Relaxed crystal structures

Sr2MnWO6 (P21/c), relaxed in r2SCAN+U+rVV10:
{"group": "P2_1/c", "cell": {"a": 5.662, "b": 5.67, "c": 9.787, "beta": 125.26}, "sites": [["Sr", "4e", 0.2541, 0.0274, 0.7494], ["Mn", "2a", 0, 0, 0], ["W", "2d", 0.5, 0, 0.5], ["O", "4e", 0.1999, 0.0127, 0.2643], ["O", "4e", 0.2661, 0.7046, 0.0328], ["O", "4e", 0.3327, 0.2314, 0.0345]]}

La2MnGaO6 (P21/c), relaxed in r2SCAN+U+rVV10:
{"group": "P2_1/c", "cell": {"a": 7.745, "b": 5.536, "c": 5.547, "beta": 89.53}, "sites": [["La", "4e", 0.2507, 0.9943, 0.0266], ["Mn", "2c", 0, 0.5, 0], ["Ga", "2d", 0.5, 0.5, 0], ["O", "4e", 0.2519, 0.0722, 0.4919], ["O", "4e", 0.038, 0.7306, 0.2921], ["O", "4e", 0.4615, 0.7279, 0.2729]]}

La2MnInO6 (P21/c), relaxed in r2SCAN+U+rVV10:
{"group": "P2_1/c", "cell": {"a": 7.926, "b": 5.627, "c": 5.902, "beta": 89.02}, "sites": [["La", "4e", 0.2392, 0.9876, 0.0575], ["Mn", "2c", 0, 0.5, 0], ["In", "2d", 0.5, 0.5, 0], ["O", "4e", 0.2355, 0.095, 0.4705], ["O", "4e", 0.046, 0.7231, 0.3146], ["O", "4e", 0.4462, 0.6916, 0.3057]]}

LiMnGe2O6 (Pmna), relaxed in r2SCAN+U+rVV10:
{"group": "Pmna", "cell": {"a": 5.854, "b": 4.697, "c": 8.098}, "sites": [["Mn", "2a", 0, 0, 0], ["Li", "2b", 0.5, 0, 0], ["Ge", "4g", 0.25, 0.4526, 0.25], ["O", "4h", 0, 0.6722, 0.2542], ["O", "8i", 0.2408, 0.2302, 0.0791]]}

LiMnGe2O6 (Cmce), relaxed in r2SCAN+U+rVV10:
{"group": "Cmce", "cell": {"a": 5.857, "b": 9.353, "c": 8.207}, "sites": [["Mn", "4a", 0, 0, 0], ["Li", "4b", 0.5, 0, 0], ["Ge", "8e", 0.25, 0.2249, 0.25], ["O", "8f", 0, 0.3348, 0.2609], ["O", "16g", 0.2408, 0.1143, 0.0807]]}

LiMnSi2O6 (Cmce), relaxed in r2SCAN+U+rVV10:
{"group": "Cmce", "cell": {"a": 5.608, "b": 9.026, "c": 8.444}, "sites": [["Mn", "4a", 0, 0, 0], ["Li", "4b", 0.5, 0, 0], ["Si", "8e", 0.25, 0.2135, 0.25], ["O", "8f", 0, 0.3142, 0.2594], ["O", "16g", 0.2427, 0.112, 0.0937]]}

LiMnSi2O6 (Cmc21), relaxed in r2SCAN+U+rVV10:
{"group": "Cmc2_1", "cell": {"a": 5.607, "b": 9.099, "c": 8.498}, "sites": [["Mn", "4a", 0, 0.7311, 0.002], ["Li", "4a", 0, 0.2171, 0.0202], ["Si", "8b", 0.2493, 0.9587, 0.2356], ["O", "4a", 0, 0.0594, 0.2312], ["O", "4a", 0, 0.443, 0.715], ["O", "8b", 0.2431, 0.8431, 0.0928], ["O", "8b", 0.243, 0.6238, 0.9026]]}

LiMnSi2O6 (Cmce), relaxed in r2SCAN+U:
{"group": "Cmce", "cell": {"a": 5.616, "b": 9.114, "c": 8.592}, "sites": [["Mn", "4a", 0, 0, 0], ["Li", "4b", 0.5, 0, 0], ["Si", "8e", 0.25, 0.2085, 0.25], ["O", "8f", 0, 0.3076, 0.2597], ["O", "16g", 0.2421, 0.1086, 0.0957]]}

Li2Si2O5 (Ccc2), relaxed in r2SCAN+U+rVV10:
{"group": "Ccc2", "cell": {"a": 5.778, "b": 14.607, "c": 4.759}, "sites": [["Li", "8d", 0.3481, 0.0573, 0.48], ["Si", "8d", 0.1559, 0.1479, -0.0207], ["O", "8d", 0.0964, 0.1376, 0.3169], ["O", "8d", 0.3308, 0.071, 0.8828], ["O", "4c", 0.25, 0.25, 0.9181]]}

LiMnSi2O6 (C2/c), relaxed in r2SCAN+U+rVV10:
{"group": "C2/c", "cell": {"a": 9.469, "b": 8.424, "c": 5.385, "beta": 107.9}, "sites": [["Li", "4e", 0, 0.2647, 0.25], ["Mn", "4e", 0, 0.9107, 0.25], ["Si", "8f", 0.3002, 0.0892, 0.2746], ["O", "8f", 0.1194, 0.0856, 0.1738], ["O", "8f", 0.3685, 0.2643, 0.3242], ["O", "8f", 0.3609, -0.0038, 0.0612]]}

LiMnSi2O6 (C2/c), relaxed in r2SCAN+U+rVV10:
{"group": "C2/c", "cell": {"a": 9.734, "b": 8.766, "c": 5.221, "beta": 111.55}, "sites": [["Li", "4e", 0, 0.2501, 0.25], ["Mn", "4e", 0, 0.6021, 0.25], ["Si", "8f", 0.2018, 0.0921, 0.7426], ["O", "8f", 0.1155, 0.4103, 0.1332], ["O", "8f", 0.1322, 0.2572, 0.6527], ["O", "8f", 0.1464, 0.0164, 0.9712]]}
